Relaxed surfaces of Ti3Sn (Pm-3n)

Miller indices refer to the conventional cell with roughly a = 5.3 Å. A slab's termination, or an adsorbate's site, needn't be the most stable one. Unless it was free, the lattice is the bulk crystal's, which may come from another functional.

A (100) slab (8 Sn and 24 Ti atoms, net moment 27.2 μB), relaxed in r2SCAN:
32
Lattice="7.4518 0 0 0 7.4518 0 0 0 25.2384" pbc="T T F"
Ti 1.863 1.863 7.568
Sn 3.79 3.79 8.548
Sn 7.388 7.388 8.548
Ti 4.572 1.022 8.864
Ti 6.605 2.704 8.864
Ti 1.022 4.572 8.864
Ti 2.704 6.605 8.864
Ti 5.589 5.589 9.931
Ti 1.863 1.863 10.01
Ti 6.528 0.93 11.264
Ti 4.65 2.796 11.264
Ti 2.796 4.65 11.264
Ti 0.93 6.528 11.264
Sn 7.443 3.735 11.391
Sn 3.735 7.443 11.391
Ti 1.863 1.863 12.647
Ti 5.589 5.589 12.592
Sn 0.009 0.009 13.847
Sn 3.717 3.717 13.847
Ti 4.655 0.924 13.975
Ti 6.522 2.802 13.975
Ti 0.924 4.655 13.975
Ti 2.802 6.522 13.975
Ti 5.589 5.589 15.229
Ti 1.863 1.863 15.308
Ti 6.429 0.846 16.374
Ti 4.748 2.879 16.374
Ti 2.879 4.748 16.374
Ti 0.846 6.429 16.374
Sn 3.662 0.064 16.69
Sn 0.064 3.662 16.69
Ti 5.589 5.589 17.67

A (100) slab (4 Sn and 12 Ti atoms, net moment 10.6 μB), relaxed in r2SCAN with the first 8 atoms held:
16
Lattice="5.2692 0 0 0 5.2692 0 0 0 23.9211" pbc="T T F"
Sn 0 0 9.985
Ti 2.635 1.317 9.985
Ti 2.635 3.952 9.985
Ti 0 2.635 11.302
Ti 1.317 0 12.619
Ti 3.952 0 12.619
Sn 2.635 2.635 12.619
Ti 0 2.635 13.936
Sn 2.635 2.635 7.277
Ti 1.385 0 7.535
Ti 3.884 0 7.535
Ti 0 2.635 8.592
Ti 2.635 1.326 15.153
Ti 2.635 3.943 15.153
Sn 0 0 15.286
Ti 0 2.635 16.4

A (211) slab (10 Sn and 30 Ti atoms, net moment 36.5 μB), relaxed in r2SCAN:
40
Lattice="7.4518 0 0 0 9.1265 0 0 0 24.3801" pbc="T T F"
Ti 2.524 3.859 7.619
Ti 4.928 8.423 7.619
Sn 7.316 2.942 7.828
Sn 0.136 7.505 7.828
Ti 1.9 0.726 7.906
Ti 5.551 5.29 7.906
Ti 4.531 2.327 8.51
Ti 2.921 6.89 8.51
Ti 6.536 0.744 9.476
Ti 0.916 5.307 9.476
Ti 1.838 2.276 9.963
Ti 5.614 6.839 9.963
Sn 3.731 0.021 10.1
Sn 3.721 4.584 10.1
Ti 6.515 3.806 10.562
Ti 0.937 8.369 10.562
Ti 4.665 2.284 11.662
Ti 2.787 6.847 11.662
Sn 0 1.521 12.19
Ti 1.82 3.803 12.19
Sn 0 6.084 12.19
Ti 5.632 8.366 12.19
Ti 2.787 0.759 12.718
Ti 4.665 5.322 12.718
Ti 6.515 3.799 13.818
Ti 0.937 8.363 13.818
Sn 3.721 3.021 14.28
Sn 3.731 7.585 14.28
Ti 5.614 0.766 14.417
Ti 1.838 5.33 14.417
Ti 0.916 2.298 14.904
Ti 6.536 6.862 14.904
Ti 2.921 0.715 15.87
Ti 4.531 5.279 15.87
Ti 5.551 2.316 16.474
Ti 1.9 6.879 16.474
Sn 0.136 0.101 16.552
Sn 7.316 4.664 16.552
Ti 2.524 3.746 16.761
Ti 4.928 8.309 16.761

A (210) slab (20 Sn and 60 Ti atoms, net moment 64.4 μB), relaxed in r2SCAN:
80
Lattice="5.2692 0 0 0 23.5646 0 0 0 26.4823" pbc="T T F"
Sn 0 23.39 7.425
Ti 0 4.795 8.21
Ti 0 16.545 8.2
Ti 2.635 0.429 8.443
Sn 2.635 3.456 8.388
Sn 2.635 15.228 8.352
Ti 2.635 6.395 8.559
Ti 2.635 12.213 8.558
Ti 2.635 18.16 8.551
Ti 1.335 21.211 8.706
Ti 3.934 21.211 8.706
Ti 1.338 9.456 8.772
Ti 3.931 9.456 8.772
Ti 0 2.276 9.023
Ti 0 14.116 9.126
Sn 0 18.871 9.746
Sn 0 7.114 9.751
Ti 0 11.761 10.262
Ti 0 23.543 10.308
Ti 2.635 1.762 10.782
Ti 1.326 4.702 10.829
Ti 3.943 4.702 10.829
Ti 2.635 13.54 10.812
Ti 1.326 16.458 10.834
Ti 3.943 16.458 10.834
Ti 2.635 7.637 10.868
Ti 2.635 19.392 10.864
Sn 2.635 22.397 10.945
Sn 2.635 10.631 11.017
Ti 0 9.436 11.519
Ti 0 21.193 11.511
Sn 0 2.345 12.001
Sn 0 14.109 12.031
Ti 0 7.103 12.692
Ti 0 18.882 12.686
Ti 1.29 0.003 13.219
Ti 3.979 0.003 13.219
Ti 2.635 2.967 13.178
Sn 2.635 5.891 13.241
Ti 2.635 14.748 13.211
Sn 2.635 17.673 13.241
Ti 2.635 8.815 13.304
Ti 1.29 11.78 13.264
Ti 3.979 11.78 13.264
Ti 2.635 20.599 13.271
Ti 0 4.679 13.79
Ti 0 16.465 13.797
Sn 0 9.437 14.481
Sn 0 21.238 14.451
Ti 0 2.346 14.963
Ti 0 14.154 14.971
Sn 2.635 1.151 15.465
Sn 2.635 12.95 15.537
Ti 2.635 4.145 15.614
Ti 2.635 15.955 15.619
Ti 1.326 18.889 15.648
Ti 3.943 18.889 15.648
Ti 1.326 7.08 15.654
Ti 3.943 7.08 15.654
Ti 2.635 10.02 15.7
Ti 2.635 21.806 15.671
Ti 0 0.022 16.22
Ti 0 11.804 16.174
Sn 0 4.668 16.731
Sn 0 16.476 16.737
Ti 0 21.231 17.356
Ti 0 9.506 17.46
Ti 1.338 2.326 17.711
Ti 3.931 2.326 17.711
Ti 1.335 14.136 17.777
Ti 3.934 14.136 17.777
Ti 2.635 5.388 17.923
Ti 2.635 17.187 17.932
Ti 2.635 23.134 17.924
Ti 2.635 11.353 18.039
Sn 2.635 8.326 18.094
Sn 2.635 20.119 18.13
Ti 0 6.987 18.272
Ti 0 18.802 18.283
Sn 0 11.957 19.057

A (111) slab (16 Sn and 48 Ti atoms, net moment 52.5 μB), relaxed in r2SCAN:
64
Lattice="7.4518 0 0 0 12.9068 0 0 0 26.8687" pbc="T T F"
Ti 6.805 2.619 7.585
Ti 1.667 4.533 7.598
Ti 6.321 5.619 7.576
Sn 3.655 6.516 8.077
Sn 0.05 12.837 8.127
Ti 4.676 0.545 8.872
Ti 4.652 3.692 8.853
Ti 0.792 6.881 8.91
Ti 5.616 8.584 8.878
Ti 1.804 2.226 8.956
Ti 1.132 10.23 8.988
Sn 3.818 10.771 9.645
Sn 7.388 4.263 9.826
Ti 6.481 1.535 10.39
Ti 2.787 4.83 10.368
Ti 5.553 6.494 10.354
Ti 2.805 8.075 10.355
Ti 6.604 11.285 10.35
Ti 1.865 12.872 10.395
Sn 3.716 2.136 11.168
Sn 0.011 8.607 11.156
Ti 4.672 9.138 11.878
Ti 1.895 10.765 11.884
Ti 4.69 12.385 11.905
Ti 0.936 2.64 11.975
Ti 5.526 4.275 11.993
Ti 0.935 5.924 11.953
Sn 3.715 6.465 12.655
Sn 0.022 12.884 12.694
Ti 2.806 0.517 13.439
Ti 5.596 2.139 13.444
Ti 2.788 3.758 13.439
Ti 6.514 6.998 13.43
Ti 1.871 8.617 13.424
Ti 6.532 10.239 13.43
Sn 7.441 4.29 14.213
Sn 3.748 10.779 14.174
Ti 4.661 4.832 14.916
Ti 1.8 6.48 14.876
Ti 4.662 8.116 14.894
Ti 0.946 1.618 14.991
Ti 0.964 11.277 14.963
Ti 5.621 12.897 14.985
Sn 3.737 2.149 15.713
Sn 7.442 8.62 15.701
Ti 6.531 2.681 16.513
Ti 1.827 4.262 16.515
Ti 6.513 5.925 16.501
Ti 2.755 9.221 16.479
Ti 5.591 10.79 16.474
Ti 2.878 12.378 16.519
Sn 3.662 6.493 17.042
Sn 0.092 12.892 17.224
Ti 4.857 0.525 17.88
Ti 5.53 8.53 17.913
Ti 1.89 2.172 17.99
Ti 4.517 3.875 17.959
Ti 0.926 7.064 18.016
Ti 0.95 10.211 17.997
Sn 3.776 10.826 18.742
Sn 7.381 4.239 18.792
Ti 2.595 5.137 19.293
Ti 5.393 6.222 19.27
Ti 3.079 8.137 19.284

A (310) slab (14 Sn and 42 Ti atoms, net moment 46.2 μB), relaxed in r2SCAN with the first 20 atoms held:
56
Lattice="5.2692 0 0 0 16.6627 0 0 0 25.9473" pbc="T T F"
Ti 2.635 7.082 11.099
Ti 0 11.247 11.099
Sn 0 1.666 11.516
Sn 2.635 9.998 11.516
Ti 0 8.748 11.932
Ti 2.635 12.914 11.932
Ti 1.317 15.83 12.349
Ti 3.952 15.83 12.349
Ti 2.635 2.083 12.765
Ti 0 6.248 12.765
Sn 2.635 4.999 13.182
Sn 0 13.33 13.182
Ti 0 3.749 13.598
Ti 2.635 7.915 13.598
Ti 1.317 10.831 14.015
Ti 3.952 10.831 14.015
Ti 0 1.25 14.432
Ti 2.635 13.747 14.432
Sn 2.635 0 14.848
Sn 0 8.331 14.848
Ti 1.25 14.175 7.668
Ti 4.02 14.175 7.668
Ti 2.635 0.313 7.786
Sn 2.635 3.312 8.012
Ti 0 4.629 8.044
Sn 0 11.611 8.075
Ti 0 2.111 8.637
Ti 2.635 6.2 8.656
Ti 1.317 9.216 9.125
Ti 3.952 9.216 9.125
Ti 2.635 11.961 9.305
Ti 0 16.254 9.4
Sn 0 6.725 9.878
Sn 2.635 15.024 9.965
Ti 2.635 1.276 10.202
Ti 0 13.727 10.256
Ti 1.32 4.159 10.64
Ti 3.949 4.159 10.64
Ti 0 15.429 15.224
Ti 2.635 2.923 15.294
Ti 1.324 5.815 15.707
Ti 3.945 5.815 15.707
Ti 2.635 8.745 16.133
Ti 0 12.951 16.092
Sn 0 3.262 16.478
Sn 2.635 11.713 16.553
Ti 0 10.355 16.876
Ti 2.635 14.722 17.005
Ti 1.322 0.788 17.241
Ti 3.947 0.788 17.241
Ti 0 7.826 17.684
Ti 2.635 3.774 17.785
Sn 0 15.059 18.101
Sn 2.635 6.632 18.325
Ti 0 5.281 18.353
Ti 2.635 9.505 18.453

A (221) slab (24 Sn and 72 Ti atoms, net moment 49.2 μB), relaxed in r2SCAN:
96
Lattice="11.7823 0 0 -4.7129 14.1387 0 0 0 25.2384" pbc="T T F"
Sn 1.215 0.367 7.393
Ti 5.92 12.928 7.574
Ti 3.248 2.353 7.662
Ti 8.16 0.503 8.051
Ti 5.598 7.685 8.057
Sn 2.487 4.953 8.203
Ti -2.926 11.635 8.267
Ti 3.068 11.692 8.316
Sn 0.046 11.78 8.26
Ti -0.287 4.48 8.385
Ti 5.34 4.59 8.383
Ti 10.547 1.448 8.785
Ti 8.135 8.718 8.871
Sn 5.832 1.864 9.03
Ti 8.31 3.604 9.039
Ti 3.501 0.142 9.129
Sn 3.421 9.017 9.138
Ti 1.018 7.33 9.16
Ti 5.851 10.756 9.178
Ti 1.186 2.309 9.573
Ti -1.193 9.533 9.665
Sn 7.177 6.219 9.9
Ti -1.596 6.307 9.923
Ti 4.248 6.329 9.999
Ti 1.774 13.243 9.997
Ti -4.138 13.27 9.953
Sn 4.716 13.272 10.15
Ti 3.551 3.132 10.445
Ti 1.124 10.174 10.442
Ti 8.193 1.769 10.814
Ti 1.18 5.365 10.801
Ti 5.863 8.805 10.798
Ti -1.203 12.332 10.839
Sn 10.613 3.499 10.882
Sn 8.201 10.643 10.98
Ti 5.904 3.891 11.259
Ti 3.474 10.962 11.322
Ti 5.31 0.759 11.728
Ti 2.924 7.893 11.721
Ti 8.832 7.888 11.654
Sn 2.361 0.757 11.75
Ti 11.194 0.774 11.766
Sn -0.02 7.882 11.8
Ti 8.249 4.689 12.101
Ti 5.895 11.788 12.265
Ti 1.232 3.344 12.564
Sn 3.561 5.129 12.597
Ti 5.928 6.858 12.55
Sn 1.152 12.152 12.642
Ti -1.215 10.423 12.688
Ti 3.481 13.937 12.675
Ti -1.182 5.493 12.973
Ti -3.536 12.592 13.137
Sn 4.732 9.398 13.438
Ti 4.116 2.383 13.51
Sn 7.065 2.385 13.488
Ti 10.014 2.368 13.473
Ti 1.789 9.388 13.517
Ti 7.663 9.393 13.585
Ti 1.239 6.319 13.916
Ti -1.191 13.39 13.979
Sn 8.294 6.637 14.259
Ti 1.233 1.373 14.425
Ti 5.916 4.948 14.4
Ti -1.15 8.476 14.441
Ti 3.532 11.915 14.437
Sn 5.882 13.781 14.357
Ti 5.875 0.01 14.794
Ti 3.589 7.107 14.796
Sn -0.003 4.009 15.089
Ti 2.939 4.038 15.241
Ti 0.464 10.952 15.239
Ti 8.851 4.01 15.286
Ti 6.309 10.973 15.315
Sn -2.464 11.062 15.338
Ti 5.906 7.748 15.574
Ti 8.24 0.833 15.665
Ti 5.925 3 16.109
Ti -1.138 6.525 16.061
Sn 1.292 8.263 16.101
Ti 3.695 9.951 16.079
Sn 3.594 1.278 16.208
Ti -3.597 13.676 16.2
Ti 8.36 8.562 16.367
Ti 10.661 1.694 16.454
Ti 1.645 5.589 16.922
Ti -0.627 12.691 16.855
Ti 5 12.801 16.853
Sn 4.667 5.501 16.978
Ti 7.638 5.646 16.971
Sn 2.226 12.328 17.035
Ti 1.266 2.639 17.188
Ti -0.885 9.595 17.181
Ti 6.178 0.788 17.576
Ti -1.208 4.353 17.664
Sn 8.211 2.775 17.846

A (321) slab (16 Sn and 48 Ti atoms, net moment 38.8 μB), relaxed in r2SCAN with the first 22 atoms held:
64
Lattice="9.1265 0 0 3.0422 11.3828 0 0 0 25.966" pbc="T T F"
Ti 8.366 5.082 11.575
Ti 6.845 7.927 11.575
Ti 2.282 1.22 11.927
Ti 3.803 6.911 11.927
Sn 4.563 9.757 11.927
Sn 9.127 9.757 11.927
Ti 8.366 0.203 12.279
Ti 6.845 3.049 12.279
Ti 5.324 1.016 12.983
Ti 3.803 3.862 12.983
Ti 0.761 2.846 13.335
Sn 1.521 5.691 13.335
Sn 6.084 5.691 13.335
Ti 2.282 8.537 13.335
Ti 8.366 7.521 13.687
Ti 6.845 10.366 13.687
Ti 5.324 8.334 14.391
Ti 3.803 11.18 14.391
Sn 3.042 1.626 14.743
Sn 7.605 1.626 14.743
Ti 8.366 4.472 14.743
Ti 9.887 10.163 14.743
Ti 3.567 9.107 7.553
Sn 10.361 10.55 7.646
Sn 6.015 10.628 7.716
Ti 8.328 1.795 7.958
Ti 9.97 7.683 7.994
Ti 5.167 1.064 8.134
Ti 3.962 3.923 8.329
Ti 9.843 4.686 8.799
Ti 2.304 1.903 8.867
Sn 7.545 6.479 9.06
Sn 3.152 6.564 9.057
Ti 8.257 9.307 9.147
Ti 6.845 3.554 9.21
Ti 5.31 8.452 9.46
Ti 3.769 11.174 9.464
Ti 6.788 0.626 10.129
Ti 11.38 9.145 10.169
Ti 6.821 10.976 10.502
Sn 4.561 2.412 10.619
Sn 9.148 2.444 10.584
Ti 5.364 5.24 10.563
Ti 2.338 4.341 10.768
Ti 9.91 7.102 10.839
Ti 3.798 6.276 15.098
Ti 5.35 3.442 15.174
Ti 2.304 4.275 15.802
Ti 9.885 7.101 15.857
Ti 6.871 6.145 16.112
Sn 3.061 8.941 16.13
Sn 7.542 8.999 16.146
Ti 5.355 0.487 16.193
Ti 0.72 2.239 16.367
Ti 5.287 10.86 16.535
Ti 8.34 0.184 17.066
Ti 6.887 2.951 17.204
Ti 3.765 2.285 17.38
Ti 5.28 7.744 17.438
Sn 9.193 4.735 17.558
Sn 4.695 4.952 17.618
Ti 9.864 9.281 17.7
Ti 2.305 6.624 17.825
Ti 8.141 7.202 18.299
